Relaxed point defects in Mn5Ir (Cmmm)

Each is one defect in a periodic cell, named by the atoms that it adds and removes. Nearby atoms may have rearranged, and its site needn't be the most stable one. Unless it was free, the lattice is the bulk crystal's, which may come from another functional.

One Ir vacancy (Ir11Mn60, net moment 36.7 μB), relaxed in r2SCAN:
71
Lattice="-5.7338 5.6974 7.7428 5.7338 5.6974 7.7428 0 22.7895 15.4856" pbc="T T T"
Mn -0.005 1.897 1.936
Mn -0.001 3.848 3.872
Ir 0.013 5.697 5.798
Mn -1.902 5.697 7.733
Mn 0.004 7.545 7.739
Mn 3.818 7.545 7.739
Mn -3.823 7.529 7.781
Mn -1.906 7.595 9.678
Mn 1.911 7.553 9.678
Mn -3.823 9.508 9.678
Mn 0.016 9.534 9.678
Mn 3.807 9.534 9.678
Ir -1.91 11.395 9.678
Ir 1.911 11.395 9.678
Mn 0.016 13.256 9.678
Mn -1.91 9.545 11.614
Mn 1.911 9.554 11.63
Mn -3.823 11.395 11.598
Mn 0 11.395 11.623
Mn 3.822 11.395 11.623
Mn -1.91 13.244 11.614
Mn 1.911 13.235 11.63
Mn 0.004 15.245 11.618
Ir -1.924 11.395 13.541
Mn -3.823 13.269 13.543
Mn -1.907 15.219 13.544
Ir 1.911 11.395 13.591
Mn -0.004 13.268 13.556
Mn 3.826 13.268 13.556
Mn 1.911 15.218 13.557
Ir 0.013 17.092 13.559
Mn -0.009 11.395 15.476
Mn -0.001 15.242 15.485
Mn 3.823 15.242 15.485
Mn -3.823 15.251 15.47
Mn -1.912 17.092 15.476
Mn 1.911 17.092 15.502
Mn -3.823 18.933 15.47
Mn -0.001 18.942 15.485
Mn 3.823 18.942 15.485
Ir -0.001 17.092 17.421
Mn -1.927 18.953 17.421
Mn 1.911 18.979 17.421
Mn -3.823 20.934 17.421
Mn -0.005 20.892 17.421
Mn 3.828 20.892 17.421
Ir -1.864 22.789 17.421
Mn 1.911 20.958 19.319
Mn -3.823 22.789 19.348
Mn 1.911 24.621 19.319
Mn -0.001 18.942 19.357
Mn -1.915 20.942 19.361
Mn -0.009 22.789 19.367
Mn 3.832 22.789 19.367
Mn -1.915 24.637 19.361
Mn -0.004 20.916 21.286
Ir -1.924 22.789 21.301
Ir 1.911 22.789 21.251
Mn -3.823 24.664 21.3
Mn -0.004 24.663 21.286
Mn 3.826 24.663 21.286
Mn -1.907 26.614 21.299
Mn 1.911 26.612 21.286
Mn 0 22.789 23.219
Mn 0.004 26.639 23.224
Mn 3.818 26.639 23.224
Mn 1.911 28.487 23.237
Mn -3.823 26.655 23.266
Ir -0.047 28.487 25.164
Mn 0.004 30.334 27.104
Mn -0.004 32.311 29.042

One Mn vacancy (Ir12Mn59, net moment 32.3 μB), relaxed in r2SCAN:
71
Lattice="-5.7338 5.6974 7.7428 5.7338 5.6974 7.7428 0 22.7895 15.4856" pbc="T T T"
Mn 0 0.078 0.103
Mn 0 3.879 3.925
Ir 0 5.715 5.818
Mn -1.902 5.703 7.744
Mn 1.902 5.703 7.744
Mn -3.831 7.533 7.783
Mn 3.831 7.533 7.783
Mn 0 7.563 7.75
Mn -1.921 7.584 9.678
Mn 1.921 7.584 9.678
Mn -3.907 9.473 9.678
Mn 0 9.531 9.678
Mn 3.907 9.473 9.678
Ir -1.913 11.401 9.678
Ir 1.913 11.401 9.678
Mn 0 13.256 9.678
Mn -1.924 9.559 11.613
Mn 1.924 9.559 11.613
Mn -3.812 11.397 11.613
Mn 0 11.393 11.622
Mn 3.812 11.397 11.613
Mn -1.909 13.24 11.62
Mn 1.909 13.24 11.62
Mn 0 15.249 11.61
Mn -1.913 15.225 13.543
Mn 1.913 15.225 13.543
Ir 0 17.11 13.539
Ir -1.907 11.403 13.563
Ir 1.907 11.403 13.563
Mn -3.822 13.275 13.557
Mn 0 13.266 13.568
Mn 3.822 13.275 13.557
Mn 0 15.274 15.431
Mn -3.81 15.256 15.487
Mn 3.81 15.256 15.487
Mn -1.922 17.094 15.487
Mn 1.922 17.094 15.487
Mn -3.825 18.937 15.48
Mn 0 18.93 15.489
Mn 3.825 18.937 15.48
Ir 0 17.082 17.421
Mn -1.91 18.965 17.421
Mn 1.91 18.965 17.421
Mn -3.823 20.91 17.421
Mn 0 20.907 17.421
Mn 3.823 20.91 17.421
Ir -1.953 22.746 17.421
Ir 1.953 22.746 17.421
Mn 0 22.868 19.254
Mn -1.903 24.625 19.316
Mn 1.903 24.625 19.316
Mn 0 18.93 19.354
Mn -1.902 20.943 19.363
Mn 1.902 20.943 19.363
Mn -3.832 22.795 19.355
Mn 3.832 22.795 19.355
Mn 0 20.94 21.263
Ir -1.907 22.798 21.279
Ir 1.907 22.798 21.279
Mn -3.822 24.67 21.285
Mn 0 24.66 21.275
Mn 3.822 24.67 21.285
Mn -1.913 26.62 21.3
Mn 1.913 26.62 21.3
Mn 0 22.788 23.22
Mn -3.832 26.64 23.222
Mn 0 26.643 23.233
Mn 3.832 26.64 23.222
Ir 0 28.5 25.164
Mn 0 30.352 27.092
Mn 0 32.334 29.065
